Relaxed structures from a DFT study of the etch step (*N)2SiF2 + H2O(g) → (*N)SiF2(OH) + *NH (H2O breaking the Si-N back bond; once the site has reacted with 1 HF) on amorphous Si3N4 with 4.3 F and 4.3 NH per nm²

They can include metastable forms and reference structures, such as a clean host or a free molecule. Learned potentials proposed many of the starting structures, and made any amorphous part.

A slab (F5H18N41Si31), relaxed in r2SCAN+rVV10 with the first 39 atoms held:
95
Lattice="10.7284 0 0 0.5929 10.8538 0 0 0 22.5" pbc="T T F"
H 2.188 4.547 6
H 5.754 2.33 6.18
H 10.494 4.261 6.169
H 3.997 7.335 6.398
H 6.981 8.052 6.418
H 3.483 2.948 6.589
H 6.258 10.457 6.727
H 5.228 4.859 6.786
Si 1.007 4.577 6.898
H 1.956 8.568 7.009
H 10.335 1.802 7.179
N 3.734 6.919 7.282
Si 5.192 1.868 7.478
N 3.711 2.662 7.536
N 8.811 6.255 7.483
H 2.967 10.382 7.474
N 5.474 0.144 7.553
H 8.732 0.884 7.606
H 11.187 8.916 7.608
N 0.959 6.191 7.706
Si 7.428 7.49 7.714
N 8.138 0.096 7.828
Si 4.791 5.75 7.882
Si 2.231 7.385 7.867
N 10.335 8.554 8.019
N 1.193 3.546 8.275
Si 10.277 6.88 8.401
N 3.258 10.443 8.433
Si 10.619 2.415 8.501
N 6.178 6.616 8.522
Si 6.697 0.455 8.707
N 6.376 2.136 8.839
Si 2.889 3.427 8.774
Si 9.291 9.658 8.783
Si 8.696 4.95 8.914
N 7.897 8.588 8.904
N 9.094 3.269 8.985
N 3.942 4.813 9.137
N 2.371 7.853 9.543
Si 2.267 0.8 9.617
N 0.543 1.138 9.56
Si 3.481 9.263 9.637
Si 7.495 3.033 9.816
N 9.794 5.959 9.792
N 7.269 4.739 9.883
N 3.086 2.27 10.003
N 4.98 8.642 10.031
Si 6.64 8.917 10.037
Si 6.419 6.198 10.211
N 7.105 10.531 10.347
N 9.645 10.511 10.313
Si 3.923 5.097 10.827
N 3.424 10.566 10.809
Si 10.526 0.255 10.893
Si 1.954 7.072 11.111
N 7.057 7.578 11.069
N 5.007 6.293 11.238
N 2.295 5.341 11.282
N 7.785 2.449 11.419
Si 10.016 5.752 11.461
Si 8.428 10.326 11.517
Si 3.656 2.457 11.633
N 4.644 3.804 11.643
Si 4.686 7.945 11.637
N 0.959 9.679 11.621
N 11.095 7.056 11.744
N 10.495 4.11 11.83
N 3.025 7.998 12.147
N 4.747 1.269 12.219
Si 9.423 2.743 12.233
N 10.48 1.358 12.254
Si 1.427 4.244 12.346
Si 4.372 10.709 12.267
Si 10.635 8.568 12.441
N 8.953 8.858 12.376
Si 6.464 1.748 12.485
N 8.705 6.022 12.535
Si 7.918 7.51 12.507
N 2.207 2.709 12.568
H 4.986 4.093 12.553
N 5.27 9.273 12.618
N 7.376 0.383 12.888
Si 2.127 9.363 12.863
Si 1.27 1.399 13.212
H 8.635 5.407 13.335
N 2.927 10.843 13.314
H 5.516 9.125 13.589
F 6.31 2.775 13.691
F 8.975 3.043 13.731
F 1.399 4.937 13.783
F 7.032 7.562 13.837
H 8.008 10.773 13.782
N 0.857 8.789 13.88
H 0.957 8.104 14.616
F 0.795 1.78 14.669

A slab (F6H19N41Si31), relaxed in r2SCAN+rVV10 with the first 39 atoms held:
97
Lattice="10.7284 0 0 0.5929 10.8538 0 0 0 22.5" pbc="T T F"
H 2.188 4.547 6
H 5.754 2.33 6.18
H 10.494 4.261 6.169
H 3.997 7.335 6.398
H 6.981 8.052 6.418
H 3.483 2.948 6.589
H 6.258 10.457 6.727
H 5.228 4.859 6.786
Si 1.007 4.577 6.898
H 1.956 8.568 7.009
H 10.335 1.802 7.179
N 3.734 6.919 7.282
Si 5.192 1.868 7.478
N 3.711 2.662 7.536
N 8.811 6.255 7.483
H 2.967 10.382 7.474
N 5.474 0.144 7.553
H 8.732 0.884 7.606
H 11.187 8.916 7.608
N 0.959 6.191 7.706
Si 7.428 7.49 7.714
N 8.138 0.096 7.828
Si 4.791 5.75 7.882
Si 2.231 7.385 7.867
N 10.335 8.554 8.019
N 1.193 3.546 8.275
Si 10.277 6.88 8.401
N 3.258 10.443 8.433
Si 10.619 2.415 8.501
N 6.178 6.616 8.522
Si 6.697 0.455 8.707
N 6.376 2.136 8.839
Si 2.889 3.427 8.774
Si 9.291 9.658 8.783
Si 8.696 4.95 8.914
N 7.897 8.588 8.904
N 9.094 3.269 8.985
N 3.942 4.813 9.137
N 2.371 7.853 9.543
Si 2.259 0.789 9.641
N 0.54 1.16 9.591
Si 3.495 9.256 9.636
Si 7.465 3.053 9.803
N 9.804 5.964 9.793
N 7.268 4.75 9.858
N 3.069 2.272 10.006
N 4.999 8.636 10.022
Si 6.661 8.91 10.048
Si 6.434 6.203 10.205
N 9.667 10.442 10.303
N 7.12 10.53 10.349
Si 3.936 5.086 10.834
N 3.445 10.555 10.827
Si 10.494 0.293 10.901
Si 1.989 7.07 11.138
N 7.111 7.558 11.056
N 5.024 6.287 11.234
N 2.318 5.321 11.345
N 7.691 2.547 11.424
Si 10.066 5.781 11.456
Si 8.448 10.321 11.519
Si 3.698 2.442 11.601
N 4.69 3.788 11.607
Si 4.706 7.93 11.623
N 0.399 7.104 11.75
N 0.988 9.803 11.734
N 10.52 4.119 11.807
N 4.796 1.255 12.166
N 10.167 1.404 12.163
Si 9.316 2.867 12.195
N 3.055 8.028 12.152
Si 4.502 10.652 12.216
Si 1.441 4.163 12.383
N 8.987 8.87 12.416
Si 6.47 1.771 12.485
H 5.022 4.07 12.525
N 8.75 6.021 12.533
Si 7.956 7.508 12.508
Si 10.686 8.612 12.486
N 2.307 2.659 12.638
N 5.408 9.221 12.556
N 7.391 0.405 12.872
Si 2.201 9.428 12.911
H 10.133 0.954 13.071
H 8.736 5.451 13.368
N 3.227 10.734 13.438
H 5.547 9.082 13.551
F 6.282 2.744 13.729
F 8.925 3.159 13.713
F 1.366 4.821 13.837
F 7.072 7.528 13.84
H 8.003 10.792 13.766
Si 2.23 1.487 13.92
N 0.934 8.807 13.921
F 0.821 1.528 14.634
H 1.056 8.096 14.629
F 3.276 1.915 15.024

A slab (F6H19N41Si31), relaxed in r2SCAN+rVV10 with the first 39 atoms held:
97
Lattice="10.7284 0 0 0.5929 10.8538 0 0 0 25" pbc="T T F"
H 2.188 4.547 6
H 5.754 2.33 6.18
H 10.494 4.261 6.169
H 3.997 7.335 6.398
H 6.981 8.052 6.418
H 3.483 2.948 6.589
H 6.258 10.457 6.727
H 5.228 4.859 6.786
Si 1.007 4.577 6.898
H 1.956 8.568 7.009
H 10.335 1.802 7.179
N 3.734 6.919 7.282
Si 5.192 1.868 7.478
N 3.711 2.662 7.536
N 8.811 6.255 7.483
H 2.967 10.382 7.474
N 5.474 0.144 7.553
H 8.732 0.884 7.606
H 11.187 8.916 7.608
N 0.959 6.191 7.706
Si 7.428 7.49 7.714
N 8.138 0.096 7.828
Si 4.791 5.75 7.882
Si 2.231 7.385 7.867
N 10.335 8.554 8.019
N 1.193 3.546 8.275
Si 10.277 6.88 8.401
N 3.258 10.443 8.433
Si 10.619 2.415 8.501
N 6.178 6.616 8.522
Si 6.697 0.455 8.707
N 6.376 2.136 8.839
Si 2.889 3.427 8.774
Si 9.291 9.658 8.783
Si 8.696 4.95 8.914
N 7.897 8.588 8.904
N 9.094 3.269 8.985
N 3.942 4.813 9.137
N 2.371 7.853 9.543
Si 2.259 0.789 9.641
N 0.539 1.159 9.591
Si 3.495 9.256 9.635
Si 7.465 3.053 9.803
N 9.804 5.965 9.793
N 7.268 4.75 9.858
N 3.069 2.272 10.005
N 4.999 8.636 10.022
Si 6.661 8.91 10.048
Si 6.435 6.203 10.205
N 9.667 10.442 10.303
N 7.12 10.53 10.349
Si 3.937 5.086 10.834
N 3.445 10.555 10.827
Si 10.494 0.293 10.901
Si 1.989 7.07 11.138
N 7.111 7.557 11.056
N 5.024 6.287 11.234
N 2.318 5.321 11.345
N 7.691 2.548 11.424
Si 10.066 5.781 11.456
Si 8.448 10.32 11.52
Si 3.698 2.442 11.601
N 4.69 3.788 11.608
Si 4.706 7.93 11.623
N 0.399 7.104 11.75
N 0.988 9.803 11.735
N 10.52 4.118 11.807
N 4.796 1.255 12.165
N 10.166 1.403 12.163
Si 9.315 2.867 12.195
N 3.055 8.028 12.152
Si 4.502 10.652 12.216
Si 1.441 4.163 12.383
N 8.988 8.87 12.416
Si 6.47 1.771 12.485
H 5.021 4.07 12.525
N 8.75 6.021 12.533
Si 7.956 7.508 12.508
Si 10.686 8.612 12.487
N 2.307 2.658 12.638
N 5.408 9.221 12.556
N 7.39 0.404 12.872
Si 2.201 9.427 12.912
H 10.136 0.955 13.071
H 8.737 5.451 13.369
N 3.227 10.734 13.438
H 5.548 9.082 13.551
F 6.282 2.743 13.73
F 8.925 3.158 13.713
F 1.366 4.821 13.837
F 7.072 7.528 13.84
H 8.009 10.796 13.768
Si 2.23 1.486 13.92
N 0.934 8.808 13.922
F 0.821 1.527 14.634
H 1.056 8.097 14.63
F 3.276 1.915 15.024

A slab (F6H21N41OSi31), relaxed in r2SCAN+rVV10 with the first 39 atoms held:
100
Lattice="10.7284 0 0 0.5929 10.8538 0 0 0 25" pbc="T T F"
H 2.188 4.547 6
H 5.754 2.33 6.18
H 10.494 4.261 6.169
H 3.997 7.335 6.398
H 6.981 8.052 6.418
H 3.483 2.948 6.589
H 6.258 10.457 6.727
H 5.228 4.859 6.786
Si 1.007 4.577 6.898
H 1.956 8.568 7.009
H 10.335 1.802 7.179
N 3.734 6.919 7.282
Si 5.192 1.868 7.478
N 3.711 2.662 7.536
N 8.811 6.255 7.483
H 2.967 10.382 7.474
N 5.474 0.144 7.553
H 8.732 0.884 7.606
H 11.187 8.916 7.608
N 0.959 6.191 7.706
Si 7.428 7.49 7.714
N 8.138 0.096 7.828
Si 4.791 5.75 7.882
Si 2.231 7.385 7.867
N 10.335 8.554 8.019
N 1.193 3.546 8.275
Si 10.277 6.88 8.401
N 3.258 10.443 8.433
Si 10.619 2.415 8.501
N 6.178 6.616 8.522
Si 6.697 0.455 8.707
N 6.376 2.136 8.839
Si 2.889 3.427 8.774
Si 9.291 9.658 8.783
Si 8.696 4.95 8.914
N 7.897 8.588 8.904
N 9.094 3.269 8.985
N 3.942 4.813 9.137
N 2.371 7.853 9.543
Si 2.26 0.789 9.641
N 0.541 1.162 9.594
Si 3.497 9.255 9.635
Si 7.467 3.051 9.804
N 9.805 5.963 9.792
N 7.268 4.749 9.859
N 3.069 2.272 10.007
N 4.998 8.63 10.019
Si 6.659 8.909 10.047
Si 6.434 6.202 10.205
N 7.117 10.529 10.344
N 9.664 10.451 10.303
Si 3.939 5.087 10.833
N 3.447 10.554 10.826
Si 10.495 0.296 10.901
Si 1.99 7.071 11.137
N 7.11 7.556 11.054
N 5.025 6.286 11.237
N 2.321 5.322 11.346
N 7.698 2.547 11.426
Si 10.067 5.78 11.455
Si 8.445 10.326 11.518
Si 3.706 2.442 11.599
N 4.696 3.788 11.601
Si 4.71 7.931 11.628
N 0.4 7.102 11.749
N 0.985 9.8 11.728
N 10.525 4.118 11.808
N 4.797 1.256 12.174
N 10.184 1.406 12.173
Si 9.322 2.866 12.198
N 3.056 8.028 12.151
Si 4.507 10.649 12.214
Si 1.445 4.169 12.384
N 8.984 8.868 12.407
Si 6.479 1.768 12.487
H 5.037 4.069 12.515
N 8.752 6.02 12.531
Si 7.955 7.507 12.505
Si 10.681 8.612 12.481
N 5.413 9.224 12.548
N 2.318 2.668 12.643
N 7.411 0.414 12.877
Si 2.198 9.424 12.904
H 10.074 0.93 13.062
H 8.731 5.445 13.363
N 3.217 10.735 13.429
H 5.6 9.148 13.545
F 6.277 2.75 13.726
F 8.929 3.165 13.714
H 7.824 10.745 13.725
F 1.369 4.824 13.84
F 7.074 7.524 13.84
Si 2.23 1.483 13.903
N 0.931 8.807 13.918
H 1.057 8.087 14.615
F 0.851 1.558 14.667
F 3.321 1.872 15.006
O 6.077 10.667 15.165
H 4.868 0.553 15.255
H 6.203 10.341 16.06

A slab (F6H21N41OSi31), relaxed in r2SCAN+rVV10 with the first 39 atoms held:
100
Lattice="10.7284 0 0 0.5929 10.8538 0 0 0 25" pbc="T T F"
H 2.188 4.547 6
H 5.754 2.33 6.18
H 10.494 4.261 6.169
H 3.997 7.335 6.398
H 6.981 8.052 6.418
H 3.483 2.948 6.589
H 6.258 10.457 6.727
H 5.228 4.859 6.786
Si 1.007 4.577 6.898
H 1.956 8.568 7.009
H 10.335 1.802 7.179
N 3.734 6.919 7.282
Si 5.192 1.868 7.478
N 3.711 2.662 7.536
N 8.811 6.255 7.483
H 2.967 10.382 7.474
N 5.474 0.144 7.553
H 8.732 0.884 7.606
H 11.187 8.916 7.608
N 0.959 6.191 7.706
Si 7.428 7.49 7.714
N 8.138 0.096 7.828
Si 4.791 5.75 7.882
Si 2.231 7.385 7.867
N 10.335 8.554 8.019
N 1.193 3.546 8.275
Si 10.277 6.88 8.401
N 3.258 10.443 8.433
Si 10.619 2.415 8.501
N 6.178 6.616 8.522
Si 6.697 0.455 8.707
N 6.376 2.136 8.839
Si 2.889 3.427 8.774
Si 9.291 9.658 8.783
Si 8.696 4.95 8.914
N 7.897 8.588 8.904
N 9.094 3.269 8.985
N 3.942 4.813 9.137
N 2.371 7.853 9.543
Si 2.259 0.788 9.64
N 0.54 1.162 9.593
Si 3.495 9.256 9.636
Si 7.463 3.055 9.806
N 9.805 5.964 9.794
N 7.268 4.752 9.858
N 3.072 2.267 10
N 4.998 8.64 10.024
Si 6.66 8.91 10.047
Si 6.432 6.204 10.206
N 9.665 10.446 10.302
N 7.119 10.53 10.347
Si 3.941 5.079 10.835
N 3.441 10.554 10.829
Si 10.493 0.296 10.9
Si 1.99 7.071 11.136
N 7.108 7.559 11.058
N 5.017 6.291 11.221
N 2.317 5.321 11.341
N 7.687 2.557 11.431
Si 10.063 5.787 11.459
Si 8.445 10.322 11.517
Si 3.703 2.446 11.592
N 4.69 3.792 11.626
Si 4.705 7.927 11.626
N 0.986 9.806 11.735
N 10.518 4.124 11.819
N 0.4 7.106 11.752
N 4.794 1.256 12.166
N 10.167 1.407 12.164
Si 9.312 2.869 12.2
N 3.052 8.028 12.152
Si 4.503 10.652 12.215
Si 1.444 4.161 12.368
N 8.986 8.873 12.413
Si 6.465 1.779 12.488
N 8.75 6.028 12.536
Si 7.951 7.512 12.511
Si 10.684 8.615 12.485
N 2.302 2.655 12.625
H 4.858 4.119 12.587
N 5.405 9.22 12.559
N 7.389 0.409 12.867
Si 2.2 9.428 12.909
H 10.115 0.949 13.067
H 8.712 5.444 13.361
N 3.227 10.735 13.44
H 5.539 9.076 13.555
F 8.925 3.159 13.72
F 6.287 2.712 13.766
F 1.403 4.813 13.841
F 7.077 7.541 13.847
H 7.995 10.793 13.759
Si 2.226 1.487 13.906
N 0.932 8.813 13.922
O 4.378 4.849 14.379
F 0.827 1.539 14.639
H 3.429 4.856 14.552
H 1.053 8.104 14.63
H 4.708 4.091 14.873
F 3.275 1.939 15.01

A slab (F6H21N41OSi31), relaxed in r2SCAN+rVV10 with the first 39 atoms held:
100
Lattice="10.7284 0 0 0.5929 10.8538 0 0 0 25" pbc="T T F"
H 2.188 4.547 6
H 5.754 2.33 6.18
H 10.494 4.261 6.169
H 3.997 7.335 6.398
H 6.981 8.052 6.418
H 3.483 2.948 6.589
H 6.258 10.457 6.727
H 5.228 4.859 6.786
Si 1.007 4.577 6.898
H 1.956 8.568 7.009
H 10.335 1.802 7.179
N 3.734 6.919 7.282
Si 5.192 1.868 7.478
N 3.711 2.662 7.536
N 8.811 6.255 7.483
H 2.967 10.382 7.474
N 5.474 0.144 7.553
H 8.732 0.884 7.606
H 11.187 8.916 7.608
N 0.959 6.191 7.706
Si 7.428 7.49 7.714
N 8.138 0.096 7.828
Si 4.791 5.75 7.882
Si 2.231 7.385 7.867
N 10.335 8.554 8.019
N 1.193 3.546 8.275
Si 10.277 6.88 8.401
N 3.258 10.443 8.433
Si 10.619 2.415 8.501
N 6.178 6.616 8.522
Si 6.697 0.455 8.707
N 6.376 2.136 8.839
Si 2.889 3.427 8.774
Si 9.291 9.658 8.783
Si 8.696 4.95 8.914
N 7.897 8.588 8.904
N 9.094 3.269 8.985
N 3.942 4.813 9.137
N 2.371 7.853 9.543
Si 2.259 0.789 9.64
N 0.541 1.161 9.591
Si 3.495 9.257 9.636
Si 7.466 3.053 9.806
N 9.807 5.964 9.793
N 7.266 4.75 9.854
N 3.072 2.271 10.003
N 4.997 8.635 10.021
Si 6.66 8.91 10.047
Si 6.435 6.203 10.206
N 9.666 10.447 10.301
N 7.119 10.529 10.348
Si 3.938 5.087 10.833
N 3.447 10.556 10.827
Si 10.496 0.292 10.9
Si 1.986 7.075 11.142
N 7.107 7.558 11.054
N 5.023 6.287 11.234
N 2.32 5.321 11.347
N 7.692 2.551 11.429
Si 10.057 5.786 11.456
Si 8.448 10.319 11.517
Si 3.707 2.439 11.595
N 4.693 3.789 11.604
Si 4.706 7.931 11.623
N 0.991 9.796 11.724
N 10.523 4.125 11.822
N 0.399 7.099 11.769
N 4.801 1.254 12.166
N 10.172 1.406 12.162
Si 9.315 2.87 12.205
N 3.055 8.029 12.155
Si 4.503 10.652 12.216
Si 1.448 4.154 12.365
N 8.986 8.87 12.411
Si 6.475 1.77 12.488
H 5.035 4.069 12.518
N 8.717 5.996 12.506
Si 7.958 7.503 12.502
Si 10.682 8.616 12.496
N 2.312 2.655 12.628
N 5.409 9.222 12.555
N 7.397 0.405 12.873
Si 2.197 9.43 12.914
H 10.124 0.949 13.066
H 8.892 5.612 13.432
N 3.228 10.736 13.438
H 5.557 9.082 13.548
F 6.282 2.739 13.736
F 8.939 3.138 13.73
F 1.403 4.792 13.848
F 7.08 7.536 13.839
H 7.999 10.781 13.761
Si 2.234 1.488 13.914
N 0.927 8.837 13.925
F 0.829 1.547 14.637
H 0.976 8.155 14.669
H 10.866 5.682 14.909
F 3.28 1.923 15.018
O 10.187 6.33 15.139
H 9.855 6.057 15.998

A slab (F6H21N41OSi31), relaxed in r2SCAN+rVV10 with the first 39 atoms held:
100
Lattice="10.7284 0 0 0.5929 10.8538 0 0 0 25" pbc="T T F"
H 2.188 4.547 6
H 5.754 2.33 6.18
H 10.494 4.261 6.169
H 3.997 7.335 6.398
H 6.981 8.052 6.418
H 3.483 2.948 6.589
H 6.258 10.457 6.727
H 5.228 4.859 6.786
Si 1.007 4.577 6.898
H 1.956 8.568 7.009
H 10.335 1.802 7.179
N 3.734 6.919 7.282
Si 5.192 1.868 7.478
N 3.711 2.662 7.536
N 8.811 6.255 7.483
H 2.967 10.382 7.474
N 5.474 0.144 7.553
H 8.732 0.884 7.606
H 11.187 8.916 7.608
N 0.959 6.191 7.706
Si 7.428 7.49 7.714
N 8.138 0.096 7.828
Si 4.791 5.75 7.882
Si 2.231 7.385 7.867
N 10.335 8.554 8.019
N 1.193 3.546 8.275
Si 10.277 6.88 8.401
N 3.258 10.443 8.433
Si 10.619 2.415 8.501
N 6.178 6.616 8.522
Si 6.697 0.455 8.707
N 6.376 2.136 8.839
Si 2.889 3.427 8.774
Si 9.291 9.658 8.783
Si 8.696 4.95 8.914
N 7.897 8.588 8.904
N 9.094 3.269 8.985
N 3.942 4.813 9.137
N 2.371 7.853 9.543
Si 2.259 0.789 9.641
N 0.539 1.158 9.59
Si 3.497 9.256 9.635
Si 7.464 3.053 9.803
N 9.804 5.966 9.793
N 7.268 4.751 9.859
N 3.068 2.272 10.007
N 4.999 8.636 10.023
Si 6.662 8.91 10.048
Si 6.435 6.204 10.206
N 9.668 10.439 10.304
N 7.121 10.53 10.349
Si 3.936 5.086 10.834
N 3.444 10.553 10.826
Si 10.494 0.295 10.901
Si 1.989 7.069 11.136
N 7.112 7.558 11.057
N 5.023 6.287 11.234
N 2.317 5.32 11.344
N 7.689 2.548 11.424
Si 10.065 5.782 11.457
Si 8.448 10.322 11.52
Si 3.696 2.442 11.604
N 4.688 3.789 11.61
Si 4.707 7.931 11.625
N 0.399 7.106 11.75
N 0.984 9.81 11.748
N 10.519 4.121 11.807
N 4.795 1.256 12.165
N 10.163 1.408 12.158
Si 9.313 2.871 12.194
N 3.054 8.027 12.151
Si 4.5 10.653 12.217
Si 1.441 4.162 12.385
N 8.987 8.871 12.42
Si 6.468 1.772 12.485
H 5.017 4.071 12.528
N 8.751 6.023 12.534
Si 7.955 7.509 12.511
Si 10.685 8.612 12.486
N 2.306 2.658 12.642
N 5.405 9.222 12.559
N 7.392 0.407 12.873
Si 2.206 9.424 12.911
H 10.131 0.961 13.066
H 8.74 5.456 13.372
N 3.223 10.737 13.432
H 5.531 9.082 13.557
F 6.28 2.746 13.728
F 8.924 3.16 13.712
F 1.363 4.825 13.836
F 7.07 7.528 13.84
H 7.98 10.783 13.762
Si 2.227 1.483 13.927
N 0.938 8.792 13.93
F 0.804 1.535 14.62
H 1.089 8.036 14.587
F 3.259 1.92 15.037
H 1.213 9.955 15.715
O 1.794 10.021 16.484
H 1.528 10.829 16.928

A slab (F6H21N41OSi31), relaxed in r2SCAN+rVV10 with the first 39 atoms held:
100
Lattice="10.7284 0 0 0.5929 10.8538 0 0 0 25" pbc="T T F"
H 2.188 4.547 6
H 5.754 2.33 6.18
H 10.494 4.261 6.169
H 3.997 7.335 6.398
H 6.981 8.052 6.418
H 3.483 2.948 6.589
H 6.258 10.457 6.727
H 5.228 4.859 6.786
Si 1.007 4.577 6.898
H 1.956 8.568 7.009
H 10.335 1.802 7.179
N 3.734 6.919 7.282
Si 5.192 1.868 7.478
N 3.711 2.662 7.536
N 8.811 6.255 7.483
H 2.967 10.382 7.474
N 5.474 0.144 7.553
H 8.732 0.884 7.606
H 11.187 8.916 7.608
N 0.959 6.191 7.706
Si 7.428 7.49 7.714
N 8.138 0.096 7.828
Si 4.791 5.75 7.882
Si 2.231 7.385 7.867
N 10.335 8.554 8.019
N 1.193 3.546 8.275
Si 10.277 6.88 8.401
N 3.258 10.443 8.433
Si 10.619 2.415 8.501
N 6.178 6.616 8.522
Si 6.697 0.455 8.707
N 6.376 2.136 8.839
Si 2.889 3.427 8.774
Si 9.291 9.658 8.783
Si 8.696 4.95 8.914
N 7.897 8.588 8.904
N 9.094 3.269 8.985
N 3.942 4.813 9.137
N 2.371 7.853 9.543
N 0.53 1.144 9.597
Si 3.491 9.258 9.639
Si 2.247 0.786 9.652
Si 7.465 3.052 9.803
N 9.792 5.971 9.787
N 7.271 4.747 9.858
N 3.05 2.273 10.02
N 4.994 8.628 10
Si 6.658 8.914 10.052
Si 6.445 6.2 10.201
N 9.671 10.427 10.319
N 7.12 10.538 10.354
Si 3.945 5.076 10.827
Si 10.492 0.281 10.93
N 3.42 10.549 10.858
N 7.122 7.554 11.047
Si 1.974 7.061 11.094
N 5.041 6.268 11.231
N 2.307 5.338 11.274
N 7.677 2.545 11.429
Si 10.029 5.799 11.448
Si 8.444 10.309 11.536
Si 3.66 2.451 11.627
N 4.71 3.768 11.587
Si 4.71 7.908 11.596
N 11.114 7.108 11.716
N 10.479 4.142 11.792
N 0.998 9.8 11.791
N 3.06 7.962 12.123
N 4.738 1.252 12.222
N 10.105 1.387 12.188
Si 9.295 2.87 12.2
Si 4.48 10.622 12.246
Si 1.402 4.252 12.323
N 8.986 8.868 12.436
Si 6.438 1.749 12.468
H 5.047 4.073 12.495
N 8.733 6.035 12.545
Si 7.938 7.519 12.518
Si 10.676 8.595 12.498
N 5.441 9.2 12.494
N 2.274 2.797 12.595
N 7.292 0.35 12.873
Si 2.211 9.288 12.923
H 10.644 1.213 13.031
H 8.734 5.459 13.376
H 5.625 9.058 13.481
N 3.304 10.461 13.545
H 2.45 2.708 13.595
F 8.908 3.193 13.716
H 7.671 0.144 13.784
F 6.263 2.686 13.759
F 1.338 4.933 13.773
F 7.046 7.532 13.846
N 0.938 8.691 13.935
H 1.052 7.918 14.578
H 4.349 1.693 14.903
Si 2.447 0.436 14.989
F 0.992 1.062 15.024
O 3.433 1.703 15.192
F 3.113 10.314 16.224

A slab (F6H21N41OSi31), relaxed in r2SCAN+rVV10 with the first 39 atoms held:
100
Lattice="10.7284 0 0 0.5929 10.8538 0 0 0 25" pbc="T T F"
H 2.188 4.547 6
H 5.754 2.33 6.18
H 10.494 4.261 6.169
H 3.997 7.335 6.398
H 6.981 8.052 6.418
H 3.483 2.948 6.589
H 6.258 10.457 6.727
H 5.228 4.859 6.786
Si 1.007 4.577 6.898
H 1.956 8.568 7.009
H 10.335 1.802 7.179
N 3.734 6.919 7.282
Si 5.192 1.868 7.478
N 3.711 2.662 7.536
N 8.811 6.255 7.483
H 2.967 10.382 7.474
N 5.474 0.144 7.553
H 8.732 0.884 7.606
H 11.187 8.916 7.608
N 0.959 6.191 7.706
Si 7.428 7.49 7.714
N 8.138 0.096 7.828
Si 4.791 5.75 7.882
Si 2.231 7.385 7.867
N 10.335 8.554 8.019
N 1.193 3.546 8.275
Si 10.277 6.88 8.401
N 3.258 10.443 8.433
Si 10.619 2.415 8.501
N 6.178 6.616 8.522
Si 6.697 0.455 8.707
N 6.376 2.136 8.839
Si 2.889 3.427 8.774
Si 9.291 9.658 8.783
Si 8.696 4.95 8.914
N 7.897 8.588 8.904
N 9.094 3.269 8.985
N 3.942 4.813 9.137
N 2.371 7.853 9.543
Si 2.252 0.79 9.65
N 0.534 1.145 9.591
Si 3.49 9.258 9.638
Si 7.465 3.049 9.803
N 9.791 5.972 9.788
N 7.272 4.745 9.862
N 3.061 2.271 10.015
N 4.993 8.631 10.003
Si 6.659 8.914 10.051
Si 6.443 6.197 10.2
N 9.671 10.433 10.319
N 7.12 10.537 10.348
Si 3.94 5.077 10.828
Si 10.496 0.286 10.924
N 3.417 10.55 10.859
N 7.121 7.552 11.044
Si 1.972 7.064 11.099
N 5.037 6.27 11.23
N 2.303 5.339 11.284
N 7.682 2.53 11.425
Si 10.028 5.803 11.449
Si 8.441 10.329 11.535
Si 3.655 2.449 11.633
N 4.697 3.771 11.591
Si 4.709 7.909 11.598
N 11.109 7.116 11.716
N 10.474 4.147 11.795
N 0.998 9.807 11.789
N 3.058 7.969 12.128
N 4.739 1.255 12.226
N 10.122 1.397 12.178
Si 9.294 2.87 12.198
Si 4.493 10.623 12.23
Si 1.399 4.246 12.328
N 8.975 8.88 12.436
Si 6.433 1.764 12.488
H 5.033 4.07 12.502
N 8.735 6.044 12.548
Si 7.935 7.524 12.514
Si 10.669 8.605 12.494
N 5.454 9.202 12.489
N 2.257 2.785 12.577
N 7.328 0.388 12.879
Si 2.204 9.302 12.926
H 10.619 1.183 13.034
H 8.724 5.459 13.372
H 5.645 9.072 13.477
N 3.311 10.463 13.541
H 2.274 2.51 13.558
F 6.272 2.752 13.731
F 8.92 3.189 13.719
F 1.327 4.919 13.785
F 7.046 7.536 13.846
H 8.006 10.822 13.791
N 0.927 8.708 13.934
H 1.037 7.943 14.585
Si 2.999 0.083 15.123
O 2.463 1.598 15.344
F 4.559 0.035 15.417
H 2.64 2.059 16.167
F 2.931 9.968 16.177
